Relaxed crystal structures

Sc3Si2 (P4/mbm), relaxed in r2SCAN+rVV10:
{"group": "P4/mbm", "cell": {"a": 7, "c": 3.932}, "sites": [["Sc", "2a", 0, 0, 0], ["Sc", "4h", 0.1744, 0.6744, 0.5], ["Si", "4g", 0.378, 0.878, 0]]}

Sc3Pt2 (P-3m1), relaxed in r2SCAN+rVV10:
{"group": "P-3m1", "cell": {"a": 4.542, "c": 5.622}, "sites": [["Sc", "1a", 0, 0, 0], ["Sc", "2d", "1/3", "2/3", 0.3417], ["Pt", "2d", "1/3", "2/3", 0.8325]]}

Sc3Pt2 (P4/mbm), relaxed in r2SCAN+rVV10:
{"group": "P4/mbm", "cell": {"a": 7.192, "c": 3.76}, "sites": [["Sc", "2a", 0, 0, 0], ["Sc", "4h", 0.1616, 0.6616, 0.5], ["Pt", "4g", 0.3598, 0.8598, 0]]}

Sc3Ni2 (R-3), relaxed in r2SCAN+rVV10:
{"group": "R-3", "cell": {"a": 7.928, "c": 14.745}, "sites": [["Sc", "3a", 0, 0, 0], ["Sc", "6c", 0, 0, 0.2088], ["Sc", "18f", 0.0133, 0.2505, 0.5928], ["Ni", "18f", 0.0206, 0.6081, 0.5646]]}

Sc3Ni2 (P4/mbm), relaxed in r2SCAN+rVV10:
{"group": "P4/mbm", "cell": {"a": 6.879, "c": 3.716}, "sites": [["Sc", "2a", 0, 0, 0], ["Sc", "4h", 0.1648, 0.6648, 0.5], ["Ni", "4g", 0.3718, 0.8718, 0]]}

Sc3Ir2 (P-3m1), relaxed in r2SCAN+rVV10:
{"group": "P-3m1", "cell": {"a": 4.467, "c": 5.585}, "sites": [["Sc", "1a", 0, 0, 0], ["Sc", "2d", "1/3", "2/3", 0.341], ["Ir", "2d", "1/3", "2/3", 0.8348]]}

Sc3Ir2 (I4/mmm), relaxed in r2SCAN+rVV10:
{"group": "I4/mmm", "cell": {"a": 3.117, "c": 19.28}, "sites": [["Sc", "2a", 0, 0, 0], ["Sc", "4e", 0, 0, 0.1729], ["Ir", "4e", 0, 0, 0.411]]}
